Relaxed structures from a DFT study of these cases:
- RuO4 adsorbed on a full inhibitor layer of butyl(dimethylamino)dimethylsilane (bound by SiMe2(nBu)(NMe2) + H* → SiC6H15* + C2H7N; 2.1 per nm²) on amorphous SiO2 with 4.1 OH per nm²
- the reaction [C6H14Si]H* + RuO4 → [C6H14Si]ORuO2(OH)* at a full inhibitor layer of butyl(dimethylamino)dimethylsilane (bound by SiMe2(nBu)(NMe2) + H* → SiC6H15* + C2H7N; 2.1 per nm²) on amorphous SiO2 with 4.1 OH per nm²
- the reaction O-H* + RuO4 → O-RuO3(OH)* at a full inhibitor layer of butyl(dimethylamino)dimethylsilane (bound by SiMe2(nBu)(NMe2) + H* → SiC6H15* + C2H7N; 2.1 per nm²) on amorphous SiO2 with 4.1 OH per nm²
- RuO4 adsorbed on a full inhibitor layer of butyl(dimethylamino)dimethylsilane (bound by SiMe2(nBu)(NMe2) + H* → SiC6H15* + C2H7N; 2.1 per nm²), less one molecule per cell, on amorphous SiO2 with 4.1 OH per nm²
- the reaction [C6H14Si]H* + RuO4 → [C6H14Si]ORuO2(OH)* at a full inhibitor layer of butyl(dimethylamino)dimethylsilane (bound by SiMe2(nBu)(NMe2) + H* → SiC6H15* + C2H7N; 2.1 per nm²), less one molecule per cell, on amorphous SiO2 with 4.1 OH per nm²
- the reaction O-H* + RuO4 → O-RuO3(OH)* at a full inhibitor layer of butyl(dimethylamino)dimethylsilane (bound by SiMe2(nBu)(NMe2) + H* → SiC6H15* + C2H7N; 2.1 per nm²), less one molecule per cell, on amorphous SiO2 with 4.1 OH per nm²

They can include metastable forms and reference structures, such as a clean host or a free molecule. Learned potentials proposed many of the starting structures, and made any amorphous part.

A slab (C12H40O60Si31), relaxed in r2SCAN+rVV10 with the first 34 atoms held:
143
Lattice="12.0481 0 0 -0.1842 12.0409 0 0 0 30" pbc="T T F"
H 6.495 8.504 6
H 1.397 2.37 6.221
H 5.891 4.253 6.189
H 11.44 11.547 6.235
O 0.269 11.591 6.618
O 0.771 2.226 6.933
O 8.161 3.645 7.092
H 10.633 4.226 7.212
Si 6.606 3.958 7.436
Si 6.571 8.685 7.449
Si 0.771 0.764 7.654
O 7.192 10.182 7.744
H 2.94 4.14 7.884
Si 9.444 3.98 8.027
O 5.941 2.668 8.148
O 7.549 7.546 8.092
O 5.076 8.57 8.086
O 2.237 0.405 8.21
O 6.488 5.182 8.481
O 9.145 0.083 8.704
O 11.695 0.874 8.784
O 9.067 5.368 8.81
O 3.884 10.753 8.875
O 9.703 2.679 8.951
Si 7.654 6.183 8.968
Si 7.948 10.878 9.001
Si 3.326 0.06 9.346
Si 10.2 1.178 9.301
Si 4.285 9.267 9.312
O 8.806 9.659 9.647
O 2.968 8.441 9.835
O 6.863 11.426 10.101
O 5.329 9.28 10.562
O 2.308 11.819 10.685
Si 3.012 4.3 9.331
O 3.005 5.894 9.486
O 4.469 1.164 9.659
Si 5.362 2.514 9.666
O 4.378 3.745 9.989
O 1.793 3.603 10.142
O 7.306 6.46 10.518
Si 2.844 7.031 10.589
O 6.526 2.613 10.802
O 10.352 1.091 10.899
Si 9.177 9.471 11.22
O 1.399 6.824 11.302
O 11.715 3.287 11.539
O 10.657 10.015 11.486
O 4.12 7.046 11.604
O 9.041 3.172 11.743
Si 1.279 3.327 11.654
O 8.997 7.962 11.748
Si 7.095 11.502 11.706
Si 10.448 2.361 11.914
Si 4.969 8.409 11.925
O 7.976 0.861 12.039
Si 7.613 2.434 11.995
Si 7.657 7.066 11.966
Si 1.999 0.305 12.125
O 8.146 10.348 12.111
O 1.947 1.938 12.198
O 0.313 11.829 12.33
O 6.406 7.962 12.519
O 1.662 4.594 12.629
O 5.849 11.367 12.729
Si 1.152 6.141 12.758
Si 11.429 10.604 12.772
O 3.992 9.286 12.868
O 7.953 5.915 13.042
O 0.289 9.363 13.271
O 2.731 11.643 13.267
O 10.752 1.804 13.39
O 11.692 6.169 13.363
O 7.122 2.773 13.496
H 3.767 3.964 13.698
H 4.536 2.38 13.805
O 1.93 7.18 13.759
O 10.399 11.222 13.883
Si 3.369 10.312 13.959
Si 1.149 8.503 14.341
H 7.877 10.201 14.264
C 4.149 3.213 14.391
Si 5.954 11.326 14.386
Si 10.313 0.696 14.479
O 9.344 4.236 14.5
Si 8.572 5.668 14.515
O 8.783 1.019 14.837
H 2.294 2.205 14.82
Si 7.415 1.906 14.866
H 4.992 3.658 14.925
Si 11.249 6.577 14.898
O 9.654 6.849 14.868
O 2.273 9.527 14.882
O 7.124 10.312 14.854
O 4.547 10.769 14.945
O 6.265 0.772 14.97
H 4.517 6.509 15.04
H 5.463 8.008 14.956
H 10.097 4.159 15.1
H 2.028 4.614 15.31
C 3.071 2.759 15.36
O 0.041 7.902 15.372
O 7.406 5.623 15.623
C 5.049 7.258 15.632
O 11.172 0.879 15.842
O 11.559 5.358 15.9
H 11.967 0.358 15.961
H 7.367 3.794 16.039
H 3.495 2.062 16.093
C 2.411 3.929 16.077
O 7.31 2.836 16.17
H 4.321 7.765 16.272
H 0.663 2.739 16.54
H 3.166 4.497 16.631
Si 6.414 6.513 16.644
H 7.815 8.544 16.712
C 1.276 3.514 17.018
H 5.332 4.436 17.304
Si 0.134 4.927 17.393
C 7.457 7.823 17.449
H 1.87 6.686 17.459
H 1.675 3.065 17.934
C 5.773 5.265 17.873
H 10.178 3.603 17.959
H 8.322 7.389 17.956
C 1.043 6.385 18.108
H 0.393 7.251 18.241
H 6.877 8.376 18.193
H 7.719 4.399 18.265
C 10.73 4.418 18.435
H 4.945 5.708 18.442
H 10.036 5.248 18.59
C 6.832 4.708 18.828
H 6.004 2.74 18.936
H 1.464 6.125 19.083
H 11.048 4.066 19.42
H 7.168 5.498 19.511
C 6.345 3.511 19.635
H 8.285 2.608 19.954
H 5.472 3.805 20.228
C 7.427 2.94 20.542
H 7.064 2.085 21.114
H 7.783 3.691 21.252

A slab (C12H40O60Si31), relaxed in r2SCAN+rVV10 with the first 34 atoms held:
143
Lattice="12.0481 0 0 -0.1842 12.0409 0 0 0 30" pbc="T T F"
H 6.495 8.504 6
H 1.397 2.37 6.221
H 5.891 4.253 6.189
H 11.44 11.547 6.236
O 0.269 11.591 6.618
O 0.771 2.226 6.933
O 8.161 3.645 7.092
H 10.633 4.226 7.212
Si 6.606 3.958 7.436
Si 6.571 8.685 7.449
Si 0.771 0.764 7.654
O 7.192 10.182 7.744
H 2.94 4.14 7.884
Si 9.444 3.98 8.027
O 5.941 2.668 8.148
O 7.549 7.546 8.092
O 5.076 8.57 8.086
O 2.237 0.405 8.21
O 6.488 5.182 8.481
O 9.145 0.083 8.704
O 11.695 0.874 8.784
O 9.067 5.368 8.81
O 3.884 10.753 8.875
O 9.703 2.679 8.951
Si 7.654 6.183 8.968
Si 7.948 10.878 9.001
Si 3.326 0.06 9.346
Si 10.2 1.178 9.301
Si 4.285 9.267 9.312
O 8.806 9.659 9.647
O 2.968 8.441 9.835
O 6.863 11.426 10.101
O 5.329 9.28 10.562
O 2.308 11.819 10.685
Si 3.01 4.29 9.33
O 3.017 5.885 9.467
O 4.472 1.16 9.657
Si 5.361 2.511 9.662
O 4.377 3.738 9.991
O 1.794 3.587 10.144
O 7.31 6.454 10.521
Si 2.857 7.022 10.569
O 6.536 2.611 10.783
O 10.348 1.093 10.902
Si 9.178 9.471 11.221
O 1.406 6.814 11.262
O 10.659 10.008 11.501
O 11.724 3.274 11.568
O 4.131 7.034 11.585
Si 1.292 3.313 11.663
O 8.997 7.962 11.749
Si 7.088 11.501 11.706
O 9.036 3.168 11.757
Si 10.445 2.356 11.926
Si 4.973 8.399 11.92
Si 7.6 2.439 11.993
Si 7.663 7.062 11.969
Si 1.995 0.286 12.134
O 7.957 0.863 12.06
O 8.141 10.348 12.108
O 1.954 1.922 12.216
O 0.309 11.81 12.352
O 6.407 7.951 12.521
O 1.698 4.593 12.613
Si 1.168 6.136 12.716
O 5.832 11.353 12.712
Si 11.402 10.605 12.804
O 3.995 9.26 12.873
O 7.968 5.915 13.047
O 11.697 6.165 13.291
O 2.732 11.609 13.262
O 10.728 1.804 13.41
O 0.226 9.358 13.353
O 7.058 2.803 13.473
O 1.932 7.177 13.722
O 10.326 11.239 13.86
Si 3.364 10.282 13.963
H 7.884 10.262 14.263
Si 1.141 8.473 14.357
Si 5.932 11.342 14.369
Si 10.25 0.694 14.485
O 9.279 4.173 14.529
Si 8.57 5.638 14.522
O 8.724 1.07 14.847
Si 7.342 1.943 14.85
O 6.195 0.803 14.924
H 0.779 2.735 14.945
Si 11.297 6.486 14.856
O 9.705 6.758 14.889
O 2.278 9.488 14.885
O 7.134 10.377 14.856
O 4.545 10.751 14.942
H 2.241 3.688 14.972
H 10.108 4.133 15.025
H 5.531 8.127 15.034
H 4.565 6.65 15.203
O 0.085 7.787 15.393
H 2.598 1.258 15.535
C 1.545 3.139 15.618
O 7.398 5.652 15.626
O 11.627 5.187 15.75
O 11.174 0.734 15.814
C 5.141 7.401 15.75
H 7.272 3.82 16.05
O 7.188 2.861 16.157
C 2.287 1.981 16.298
H 4.219 2.911 16.394
H 4.459 7.939 16.415
H 10.937 1.336 16.521
H 8.229 8.428 16.451
Si 0.674 4.372 16.718
H 2.494 6.05 16.749
Si 6.552 6.641 16.687
H 4.507 0.49 17.027
H 1.606 1.433 16.959
C 3.522 2.413 17.079
C 7.723 7.954 17.294
H 5.317 4.726 17.46
C 1.791 5.647 17.483
H 10.736 3.148 17.568
C 4.226 1.248 17.759
H 3.245 3.162 17.831
H 7.185 8.743 17.823
H 1.21 6.481 17.886
C 11.664 3.53 18.008
C 5.944 5.451 17.995
H 8.484 7.549 17.965
H 5.136 1.576 18.265
H 2.378 5.222 18.3
H 6.792 4.864 18.365
H 3.574 0.776 18.498
H 0.134 2.7 18.493
H 11.364 4.232 18.789
H 4.31 6.625 18.789
C 5.143 6.027 19.171
H 4.688 5.198 19.726
H 6.31 7.78 19.661
H 7.885 5.887 20.056
C 5.947 6.876 20.157
C 7.12 6.141 20.792
H 5.268 7.217 20.944
H 6.791 5.209 21.259
H 7.596 6.751 21.56

A slab (C12H40O64RuSi31), relaxed in r2SCAN+rVV10 with the first 34 atoms held:
148
Lattice="12.0481 0 0 -0.1842 12.0409 0 0 0 30" pbc="T T F"
H 6.495 8.504 6
H 1.397 2.37 6.221
H 5.891 4.253 6.189
H 11.44 11.547 6.235
O 0.269 11.591 6.618
O 0.771 2.226 6.933
O 8.161 3.645 7.092
H 10.633 4.226 7.212
Si 6.606 3.958 7.436
Si 6.571 8.685 7.449
Si 0.771 0.764 7.654
O 7.192 10.182 7.744
H 2.94 4.14 7.884
Si 9.444 3.98 8.027
O 5.941 2.668 8.148
O 7.549 7.546 8.092
O 5.076 8.57 8.086
O 2.237 0.405 8.21
O 6.488 5.182 8.481
O 9.145 0.083 8.704
O 11.695 0.874 8.784
O 9.067 5.368 8.81
O 3.884 10.753 8.875
O 9.703 2.679 8.951
Si 7.654 6.183 8.968
Si 7.948 10.878 9.001
Si 3.326 0.06 9.346
Si 10.2 1.178 9.301
Si 4.285 9.267 9.312
O 8.806 9.659 9.647
O 2.968 8.441 9.835
O 6.863 11.426 10.101
O 5.329 9.28 10.562
O 2.308 11.819 10.685
Si 2.999 4.289 9.33
O 2.991 5.884 9.464
O 4.474 1.163 9.662
Si 5.36 2.519 9.667
O 4.37 3.744 9.988
O 1.787 3.572 10.141
O 7.331 6.439 10.533
Si 2.846 7.02 10.571
O 6.527 2.643 10.806
O 10.333 1.093 10.905
Si 9.205 9.48 11.213
O 1.402 6.799 11.28
O 10.691 10.008 11.471
O 11.734 3.252 11.593
O 4.138 7.021 11.567
Si 1.305 3.302 11.669
O 9.009 7.976 11.735
Si 7.095 11.484 11.701
O 9.04 3.167 11.81
Si 10.449 2.34 11.944
Si 4.965 8.393 11.911
Si 7.592 2.446 12.014
Si 7.668 7.088 11.971
Si 2.012 0.284 12.14
O 7.916 0.866 12.06
O 8.187 10.373 12.106
O 1.974 1.916 12.22
O 0.328 11.804 12.362
O 6.408 7.981 12.502
O 1.733 4.576 12.61
Si 1.189 6.113 12.74
O 5.841 11.27 12.695
O 3.96 9.24 12.848
Si 11.443 10.571 12.786
O 7.988 6.013 13.122
O 0.27 9.316 13.299
O 2.758 11.612 13.263
O 10.707 1.777 13.427
O 11.742 6.094 13.37
O 7.085 2.777 13.526
O 1.969 7.17 13.715
Si 3.353 10.261 13.949
O 10.377 11.18 13.865
Si 1.162 8.457 14.349
H 7.874 10.156 14.25
Si 5.93 11.249 14.345
Si 10.27 0.627 14.48
Si 8.362 6.13 14.701
O 8.707 0.929 14.776
Si 7.337 1.799 14.82
O 6.142 0.729 14.867
H 2.159 3.458 14.907
Si 11.334 6.473 14.927
O 9.781 6.881 14.901
O 2.273 9.493 14.885
O 7.148 10.327 14.86
O 4.551 10.67 14.933
H 0.582 2.747 15.121
O 8.603 4.644 15.303
O 0.129 7.801 15.402
O 7.208 6.927 15.48
H 7.814 4.126 15.575
H 2.223 1.072 15.732
C 1.463 3.096 15.673
O 11.121 0.704 15.848
O 11.669 5.261 15.918
H 2.719 6.081 15.912
O 7.286 2.682 16.178
H 4.144 2.575 16.254
H 10.943 1.466 16.414
C 2.101 1.918 16.42
H 9.344 3.496 16.368
H 5.239 9.108 16.6
Si 0.921 4.559 16.711
H 4.505 7.511 16.764
C 2.284 5.822 16.88
H 8.303 9.434 16.889
C 3.457 2.237 17.039
H 4.213 0.206 17.077
O 9.61 2.9 17.111
Si 6.952 7.4 17.056
H 1.424 1.56 17.205
C 5.275 8.175 17.163
H 1.93 6.742 17.351
O 7.497 0.507 17.516
H 3.086 5.415 17.501
H 6.189 5.183 17.642
H 9.283 8.118 17.557
C 8.294 8.581 17.572
H 3.359 3.075 17.74
C 4.054 1.039 17.764
H 7.929 5.295 17.84
Ru 8.122 2.014 17.921
C 6.988 5.807 18.07
H 5.015 1.285 18.22
H 5.013 8.402 18.2
H 11.575 3.341 18.381
C 0.347 4.06 18.408
H 3.388 0.694 18.56
H 8.111 8.963 18.58
O 6.997 2.954 18.735
H 1.172 3.616 18.971
H 0.001 4.936 18.963
O 9.275 1.636 19.097
H 9.42 4.794 19.312
C 6.815 5.956 19.584
H 6.1 6.757 19.805
H 8.618 7.096 19.927
H 6.365 5.043 19.992
C 9.081 5.033 20.323
C 8.118 6.215 20.341
H 8.607 4.138 20.736
H 9.973 5.239 20.917
H 7.875 6.461 21.379

A slab (C12H40O64RuSi31), relaxed in r2SCAN+rVV10 with the first 34 atoms held:
148
Lattice="12.0481 0 0 -0.1842 12.0409 0 0 0 30" pbc="T T F"
H 6.495 8.504 6
H 1.397 2.37 6.221
H 5.891 4.253 6.189
H 11.44 11.547 6.235
O 0.269 11.591 6.618
O 0.771 2.226 6.933
O 8.161 3.645 7.092
H 10.633 4.226 7.212
Si 6.606 3.958 7.436
Si 6.571 8.685 7.449
Si 0.771 0.764 7.654
O 7.192 10.182 7.744
H 2.94 4.14 7.884
Si 9.444 3.98 8.027
O 5.941 2.668 8.148
O 7.549 7.546 8.092
O 5.076 8.57 8.086
O 2.237 0.405 8.21
O 6.488 5.182 8.481
O 9.145 0.083 8.704
O 11.695 0.874 8.784
O 9.067 5.368 8.81
O 3.884 10.753 8.875
O 9.703 2.679 8.951
Si 7.654 6.183 8.968
Si 7.948 10.878 9.001
Si 3.326 0.06 9.346
Si 10.2 1.178 9.301
Si 4.285 9.267 9.312
O 8.806 9.659 9.647
O 2.968 8.441 9.835
O 6.863 11.426 10.101
O 5.329 9.28 10.562
O 2.308 11.819 10.685
Si 2.998 4.288 9.33
O 2.991 5.884 9.462
O 4.474 1.163 9.662
Si 5.36 2.519 9.667
O 4.37 3.744 9.988
O 1.787 3.572 10.141
O 7.331 6.439 10.533
Si 2.847 7.02 10.571
O 6.527 2.644 10.805
O 10.331 1.092 10.905
Si 9.205 9.481 11.213
O 1.402 6.798 11.278
O 10.691 10.008 11.473
O 11.733 3.25 11.593
O 4.139 7.021 11.566
Si 1.304 3.301 11.669
O 9.009 7.976 11.735
Si 7.095 11.484 11.701
O 9.039 3.166 11.81
Si 10.448 2.34 11.944
Si 4.965 8.392 11.91
Si 7.591 2.447 12.014
Si 7.668 7.088 11.971
Si 2.012 0.283 12.14
O 7.912 0.867 12.062
O 8.188 10.373 12.106
O 1.974 1.916 12.22
O 0.328 11.803 12.363
O 6.408 7.981 12.502
O 1.732 4.575 12.61
Si 1.189 6.113 12.739
O 5.84 11.265 12.694
O 3.958 9.238 12.847
Si 11.442 10.571 12.788
O 7.988 6.014 13.122
O 0.267 9.316 13.303
O 2.758 11.611 13.263
O 10.705 1.777 13.428
O 11.741 6.094 13.367
O 7.083 2.78 13.525
O 1.968 7.169 13.714
Si 3.353 10.259 13.949
O 10.376 11.182 13.867
Si 1.161 8.455 14.35
H 7.872 10.153 14.25
Si 5.929 11.247 14.344
Si 10.266 0.628 14.482
Si 8.361 6.131 14.703
O 8.703 0.933 14.777
Si 7.332 1.8 14.817
O 6.137 0.729 14.859
H 2.17 3.45 14.913
Si 11.335 6.469 14.926
O 9.783 6.877 14.903
O 2.272 9.491 14.885
O 7.149 10.33 14.861
O 4.551 10.668 14.933
H 0.589 2.741 15.114
O 8.594 4.645 15.308
O 0.13 7.796 15.403
O 7.21 6.934 15.479
H 7.801 4.135 15.576
H 2.228 1.065 15.731
C 1.467 3.088 15.672
O 11.114 0.708 15.851
O 11.672 5.253 15.912
H 2.714 6.075 15.912
O 7.272 2.677 16.179
H 4.14 2.574 16.29
H 10.922 1.463 16.422
C 2.097 1.907 16.422
H 9.329 3.48 16.376
H 5.23 9.109 16.614
Si 0.92 4.55 16.709
H 4.503 7.506 16.734
C 2.283 5.811 16.881
H 8.27 9.452 16.918
H 4.214 0.196 17.076
C 3.444 2.222 17.062
O 9.591 2.884 17.119
Si 6.945 7.398 17.056
H 1.41 1.544 17.196
C 5.263 8.165 17.157
H 1.933 6.729 17.358
O 7.465 0.495 17.511
H 3.089 5.4 17.495
H 6.185 5.18 17.645
H 9.271 8.136 17.551
C 8.277 8.586 17.584
C 4.035 1.014 17.776
H 3.335 3.049 17.774
H 7.925 5.291 17.837
Ru 8.094 1.999 17.92
C 6.985 5.805 18.067
H 4.985 8.368 18.194
H 4.985 1.258 18.257
H 11.569 3.329 18.372
C 0.335 4.053 18.403
H 3.356 0.65 18.551
H 8.098 8.945 18.6
O 6.971 2.94 18.736
H -0.021 4.93 18.95
H 1.157 3.617 18.976
O 9.243 1.62 19.098
H 9.39 4.722 19.318
C 6.819 5.96 19.583
H 6.126 6.78 19.805
H 8.655 7.05 19.912
H 6.346 5.06 19.994
C 9.057 4.978 20.326
C 8.13 6.188 20.336
H 8.557 4.1 20.746
H 9.955 5.162 20.92
H 7.896 6.451 21.372

A slab (C12H40O60Si31), relaxed in r2SCAN+rVV10 with the first 34 atoms held:
143
Lattice="12.0481 0 0 -0.1842 12.0409 0 0 0 30" pbc="T T F"
H 6.495 8.504 6
H 1.397 2.37 6.221
H 5.891 4.253 6.189
H 11.44 11.547 6.236
O 0.269 11.591 6.618
O 0.771 2.226 6.933
O 8.161 3.645 7.092
H 10.633 4.226 7.212
Si 6.606 3.958 7.436
Si 6.571 8.685 7.449
Si 0.771 0.764 7.654
O 7.192 10.182 7.744
H 2.94 4.14 7.884
Si 9.444 3.98 8.027
O 5.941 2.668 8.148
O 7.549 7.546 8.092
O 5.076 8.57 8.086
O 2.237 0.405 8.21
O 6.488 5.182 8.481
O 9.145 0.083 8.704
O 11.695 0.874 8.784
O 9.067 5.368 8.81
O 3.884 10.753 8.875
O 9.703 2.679 8.951
Si 7.654 6.183 8.968
Si 7.948 10.878 9.001
Si 3.326 0.06 9.346
Si 10.2 1.178 9.301
Si 4.285 9.267 9.312
O 8.806 9.659 9.647
O 2.968 8.441 9.835
O 6.863 11.426 10.101
O 5.329 9.28 10.562
O 2.308 11.819 10.685
Si 3.021 4.301 9.335
O 3.014 5.895 9.481
O 4.475 1.164 9.662
Si 5.37 2.514 9.668
O 4.392 3.748 9.991
O 1.813 3.605 10.165
O 7.313 6.459 10.521
Si 2.849 7.028 10.59
O 6.556 2.625 10.792
O 10.344 1.074 10.898
Si 9.192 9.475 11.216
O 1.414 6.801 11.314
O 10.675 10.013 11.465
O 11.745 3.25 11.554
O 4.134 7.045 11.593
Si 1.314 3.319 11.682
O 9.01 7.964 11.738
Si 7.096 11.488 11.707
O 9.077 3.155 11.846
Si 10.494 2.311 11.929
Si 4.971 8.412 11.925
O 7.981 0.852 12.028
Si 7.613 2.416 12.005
Si 7.663 7.086 11.964
Si 2.005 0.295 12.134
O 8.156 10.346 12.105
O 1.984 1.93 12.218
O 0.305 11.849 12.32
O 6.41 7.975 12.517
O 1.685 4.582 12.661
O 5.853 11.364 12.73
Si 1.159 6.127 12.777
Si 11.442 10.603 12.758
O 3.998 9.267 12.883
O 7.948 5.954 13.059
O 0.332 9.379 13.236
O 2.731 11.61 13.257
O 10.773 1.779 13.414
O 11.686 6.152 13.354
O 7.106 2.761 13.501
H 9.344 3.886 13.618
H 4.983 5.631 13.626
O 1.923 7.176 13.775
O 10.368 11.194 13.841
Si 3.368 10.295 13.971
Si 1.141 8.51 14.34
H 7.936 10.285 14.338
Si 5.951 11.33 14.391
Si 10.317 0.646 14.482
H 4.992 4.078 14.468
O 9.325 4.256 14.511
Si 8.551 5.687 14.542
H 3.361 2.218 14.554
C 4.783 5.143 14.582
O 8.777 0.998 14.806
H 3.714 5.254 14.783
Si 7.411 1.886 14.874
Si 11.262 6.555 14.901
O 9.663 6.817 14.922
O 2.282 9.507 14.895
O 7.139 10.352 14.871
O 4.55 10.762 14.946
O 6.235 0.786 14.965
H 5.798 8.214 15.164
H 0.996 2.568 15.303
O 0 7.935 15.337
C 3.081 2.098 15.602
H 1.978 3.947 15.721
O 7.404 5.622 15.661
O 11.253 0.65 15.795
H 2.935 1.032 15.789
C 1.826 2.886 15.946
O 11.726 5.403 15.907
Si 5.77 5.887 15.969
H 7.569 3.731 16.111
C 5.488 7.713 16.081
H 3.93 2.42 16.211
O 7.324 2.799 16.188
H 4.426 7.927 16.236
H 11.289 1.439 16.342
H 6.045 8.177 16.898
H 2.359 5.887 17.183
H 11.313 2.975 17.333
C 1.445 2.715 17.414
H 5.398 3.953 17.434
Si 0.002 5.239 17.527
H 1.39 1.643 17.636
C 5.424 5.036 17.592
C 0.142 3.403 17.841
H 1.429 7.232 17.847
H 4.413 5.323 17.909
C 1.581 6.152 17.904
H 2.266 3.1 18.03
H 10.419 6.981 18.198
H 9.697 5.374 18.266
H 7.429 5.074 18.391
C 10.609 5.941 18.473
C 6.421 5.366 18.705
H -0.036 3.223 18.907
H 1.957 5.917 18.902
H 6.461 6.449 18.869
H 10.78 5.909 19.551
H 6.077 3.591 19.86
C 6.102 4.673 20.026
H 5.093 4.958 20.344
H 8.116 4.715 20.824
C 7.106 5.01 21.119
H 7.124 6.084 21.317
H 6.871 4.501 22.055

A slab (C12H40O64RuSi31), relaxed in r2SCAN+rVV10 with the first 34 atoms held:
148
Lattice="12.0481 0 0 -0.1842 12.0409 0 0 0 30" pbc="T T F"
H 6.495 8.504 6
H 1.397 2.37 6.221
H 5.891 4.253 6.189
H 11.44 11.547 6.236
O 0.269 11.591 6.618
O 0.771 2.226 6.933
O 8.161 3.645 7.092
H 10.633 4.226 7.212
Si 6.606 3.958 7.436
Si 6.571 8.685 7.449
Si 0.771 0.764 7.654
O 7.192 10.182 7.744
H 2.94 4.14 7.884
Si 9.444 3.98 8.027
O 5.941 2.668 8.148
O 7.549 7.546 8.092
O 5.076 8.57 8.086
O 2.237 0.405 8.21
O 6.488 5.182 8.481
O 9.145 0.083 8.704
O 11.695 0.874 8.784
O 9.067 5.368 8.81
O 3.884 10.753 8.875
O 9.703 2.679 8.951
Si 7.654 6.183 8.968
Si 7.948 10.878 9.001
Si 3.326 0.06 9.346
Si 10.2 1.178 9.301
Si 4.285 9.267 9.312
O 8.806 9.659 9.647
O 2.968 8.441 9.835
O 6.863 11.426 10.101
O 5.329 9.28 10.562
O 2.308 11.819 10.685
Si 3.018 4.3 9.337
O 3.024 5.895 9.476
O 4.478 1.161 9.663
Si 5.372 2.512 9.669
O 4.387 3.741 9.994
O 1.806 3.617 10.174
O 7.314 6.461 10.522
Si 2.853 7.026 10.586
O 6.563 2.63 10.786
O 10.338 1.068 10.901
Si 9.198 9.471 11.211
O 1.417 6.8 11.302
O 10.689 10.002 11.427
O 11.747 3.223 11.583
O 4.136 7.043 11.593
Si 1.314 3.321 11.694
O 9.01 7.964 11.744
Si 7.097 11.483 11.706
O 9.084 3.139 11.879
Si 4.968 8.413 11.924
O 7.971 0.849 12.029
Si 10.497 2.282 11.958
Si 7.61 2.414 12.009
Si 7.661 7.087 11.966
Si 2.01 0.304 12.132
O 8.164 10.344 12.102
O 2.005 1.939 12.224
O 0.305 11.867 12.304
O 6.408 7.979 12.519
O 1.665 4.59 12.671
Si 11.45 10.605 12.717
O 5.854 11.346 12.727
Si 1.145 6.14 12.765
O 3.986 9.269 12.874
O 7.938 5.952 13.062
O 0.364 9.396 13.186
O 11.662 6.195 13.314
O 2.731 11.621 13.263
O 10.775 1.739 13.443
O 7.08 2.759 13.498
H 9.345 3.879 13.643
H 4.985 5.6 13.665
O 1.908 7.18 13.772
O 10.351 11.166 13.782
Si 3.363 10.297 13.967
Si 1.135 8.528 14.317
H 7.904 10.226 14.282
Si 5.95 11.317 14.388
Si 10.276 0.588 14.484
O 9.315 4.26 14.53
Si 8.537 5.69 14.548
H 4.917 4.079 14.561
C 4.755 5.156 14.637
O 8.739 0.979 14.774
H 3.767 2.059 14.827
H 3.691 5.325 14.823
Si 7.384 1.875 14.865
Si 11.249 6.596 14.865
O 9.647 6.826 14.92
O 2.275 9.515 14.891
O 7.15 10.354 14.867
O 4.551 10.744 14.943
O 6.211 0.773 14.962
H 1.319 2.257 15.066
H 5.783 8.219 15.158
O -0.033 7.985 15.296
H 2.066 3.722 15.661
O 7.394 5.627 15.671
O 11.132 0.517 15.837
C 3.317 1.971 15.817
O 11.772 5.451 15.843
C 1.958 2.65 15.865
H 3.231 0.905 16.042
Si 5.766 5.907 16.002
H 11.523 3.011 16.142
H 7.568 3.711 16.111
C 5.502 7.737 16.095
O 7.309 2.783 16.184
H 4.449 7.965 16.285
H 4.013 2.405 16.539
H 10.865 1.036 16.615
H 6.095 8.207 16.882
C 1.238 2.436 17.194
C 11.904 3.086 17.172
H 1.109 1.36 17.353
Si 11.826 4.969 17.428
H 5.578 3.994 17.51
C 5.439 5.074 17.638
H 2.185 5.425 17.557
H 9.405 4.892 17.842
O 10.916 2.297 17.873
H 4.379 5.213 17.886
H 1.839 2.814 18.027
H 10.02 6.539 17.993
C 1.311 5.741 18.133
H 1.243 6.83 18.052
C 10.233 5.493 18.228
H 7.365 5.543 18.506
C 6.308 5.57 18.796
H 6.084 6.622 19.007
H 1.481 5.48 19.177
H 10.242 5.385 19.313
Ru 10.717 2.119 19.728
O 0.002 3.445 19.889
H 6.379 3.707 19.856
C 6.136 4.753 20.072
O 11.338 0.63 20.184
O 9.236 2.757 20.19
H 5.08 4.769 20.368
H 0.189 3.63 20.819
H 8.063 5.215 20.936
C 7.007 5.258 21.213
H 6.768 6.295 21.461
H 6.878 4.658 22.115
